Relaxed structures: Fm-3m ThO2(110) on Cmce BaSiN2(010)

2 cells of ThO2(110) on 1 of BaSiN2(010), with [001] along [100]; the film is strained by +0.2% and −4.2% in the plane and +2.5% along its normal. The learned potential PET-MAD placed the film on the substrate, for up to three pairs of terminations. DFT then relaxed up to 6 Å on each side of the interface, with the rest of the substrate held and the rest of the film rigid, and the same atoms of each slab alone.

The interface (16 Ba, 32 N, 40 O, 16 Si and 20 Th atoms), relaxed in r2SCAN+rVV10:
124
Lattice="5.5994 0 0 0 7.5741 0 0 0 56" pbc="T T F"
Ba 0.004 3.434 7.346
Ba 2.805 0.371 7.353
N 0 0.67 8.061
N 2.801 3.132 8.062
N 1.401 5.685 8.149
N 4.201 5.688 8.145
Si 2.802 4.818 8.627
Si 0.002 6.558 8.627
Si 0.003 1.087 9.787
Si 2.803 2.716 9.789
N 1.403 1.901 10.351
N 4.201 1.9 10.352
N 2.803 4.391 10.36
N 0.002 6.987 10.357
Ba 0.001 4.317 11.083
Ba 2.803 7.06 11.08
Ba 0 0.492 13.029
Ba 2.8 3.295 13.029
N 2.8 0.611 13.745
N 0 3.176 13.745
N 1.4 5.681 13.794
N 4.2 5.681 13.794
Si 0 4.85 14.339
Si 2.8 6.511 14.339
Si 2.8 1.063 15.46
Si 0 2.724 15.46
N 1.4 1.893 16.005
N 4.2 1.893 16.005
N 0 4.398 16.055
N 2.8 6.963 16.055
Ba 2.8 4.279 16.77
Ba 0 7.082 16.77
Ba 2.8 0.492 18.715
Ba 0 3.295 18.715
N 0 0.611 19.43
N 2.8 3.176 19.43
N 1.4 5.681 19.48
N 4.2 5.681 19.48
Si 2.8 4.85 20.025
Si 0 6.511 20.025
Si 0 1.063 21.146
Si 2.8 2.724 21.146
N 1.4 1.893 21.69
N 4.2 1.893 21.69
N 2.8 4.398 21.74
N 0 6.963 21.74
Ba 0 4.279 22.456
Ba 2.8 7.082 22.456
Ba 0 0.513 24.357
Ba 2.822 3.276 24.441
N 1.403 5.681 25.095
N 2.767 0.624 25.155
N 0.051 3.158 25.176
N 4.226 5.682 25.166
Si 0.035 4.836 25.697
Si 2.794 6.497 25.699
Si 2.783 1.009 26.926
Si 0.033 2.745 26.914
N 4.212 1.883 27.358
N 2.785 6.892 27.395
N 1.388 1.862 27.516
N 0.056 4.433 27.453
Ba 5.527 7.115 27.767
Ba 2.929 4.137 28.244
Th 0.344 1.681 30.511
O 1.693 3.57 30.537
O 4.548 3.575 30.528
O 1.633 7.329 30.535
O 4.582 7.312 30.463
Th 0.322 5.428 30.674
Th 3.128 7.354 32.393
O 4.573 1.649 32.461
O 1.706 1.668 32.468
Th 3.141 3.536 32.471
O 1.717 5.438 32.524
O 4.559 5.452 32.522
Th 0.341 1.651 34.517
O 1.764 3.547 34.517
O 4.523 3.547 34.508
Th 0.343 5.454 34.546
O 1.766 7.346 34.501
O 4.519 7.345 34.506
O 1.717 1.661 36.529
O 4.569 1.659 36.527
Th 3.143 3.553 36.527
O 1.717 5.448 36.529
O 4.569 5.447 36.527
Th 3.143 7.34 36.527
Th 0.344 1.66 38.552
O 1.769 3.553 38.552
O 4.517 3.554 38.553
Th 0.344 5.447 38.552
O 1.769 7.34 38.552
O 4.517 7.341 38.553
O 1.717 1.661 40.578
O 4.569 1.659 40.577
Th 3.143 3.553 40.577
O 1.717 5.448 40.578
O 4.569 5.447 40.577
Th 3.143 7.34 40.577
Th 0.344 1.66 42.602
O 1.769 3.553 42.602
O 4.517 3.554 42.603
Th 0.344 5.447 42.602
O 1.769 7.34 42.602
O 4.517 7.341 42.603
O 1.721 1.661 44.622
O 4.57 1.661 44.623
Th 3.146 3.555 44.605
O 1.721 5.448 44.622
O 4.57 5.448 44.623
Th 3.146 7.342 44.605
O 1.787 3.555 46.632
O 4.5 3.555 46.631
O 1.787 7.342 46.632
O 4.5 7.342 46.631
Th 0.348 1.662 46.756
Th 0.348 5.449 46.756
Th 3.148 3.555 48.479
Th 3.148 7.342 48.479
O 1.801 1.661 48.591
O 4.489 1.661 48.592
O 1.801 5.448 48.591
O 4.489 5.448 48.592

The strained slab of Fm-3m ThO2(110) alone (40 O and 20 Th atoms), relaxed in r2SCAN+rVV10:
60
Lattice="5.5994 0 0 0 7.5741 0 0 0 32" pbc="T T F"
O 1.731 3.574 6.954
O 4.648 3.574 6.954
O 1.73 7.361 6.955
O 4.649 7.361 6.955
Th 0.39 1.681 7.065
Th 0.39 5.467 7.065
Th 3.189 3.574 8.846
Th 3.189 7.361 8.846
O 1.757 1.68 8.929
O 4.622 1.68 8.929
O 1.757 5.467 8.929
O 4.622 5.467 8.929
O 1.81 3.574 10.941
O 4.568 3.574 10.941
O 1.81 7.361 10.941
O 4.568 7.361 10.941
Th 0.389 1.68 10.973
Th 0.389 5.467 10.973
O 1.763 1.681 12.963
O 4.615 1.68 12.962
Th 3.189 3.574 12.962
O 1.763 5.468 12.963
O 4.615 5.467 12.962
Th 3.189 7.361 12.962
Th 0.389 1.68 14.987
O 1.815 3.573 14.987
O 4.562 3.575 14.988
Th 0.389 5.467 14.987
O 1.815 7.36 14.987
O 4.562 7.362 14.988
O 1.763 1.681 17.013
O 4.615 1.68 17.012
Th 3.189 3.574 17.012
O 1.763 5.468 17.013
O 4.615 5.467 17.012
Th 3.189 7.361 17.012
Th 0.389 1.68 19.037
O 1.815 3.573 19.037
O 4.562 3.575 19.038
Th 0.389 5.467 19.037
O 1.815 7.36 19.037
O 4.562 7.362 19.038
Th 3.191 3.575 21.04
Th 3.191 7.362 21.04
O 1.766 1.681 21.056
O 4.616 1.682 21.058
O 1.766 5.468 21.056
O 4.616 5.469 21.058
O 1.833 3.576 23.067
O 4.545 3.576 23.066
O 1.833 7.363 23.067
O 4.545 7.363 23.066
Th 0.393 1.683 23.19
Th 0.393 5.47 23.19
Th 3.193 3.575 24.913
Th 3.193 7.362 24.913
O 1.846 1.681 25.026
O 4.534 1.682 25.027
O 1.846 5.468 25.026
O 4.534 5.469 25.027
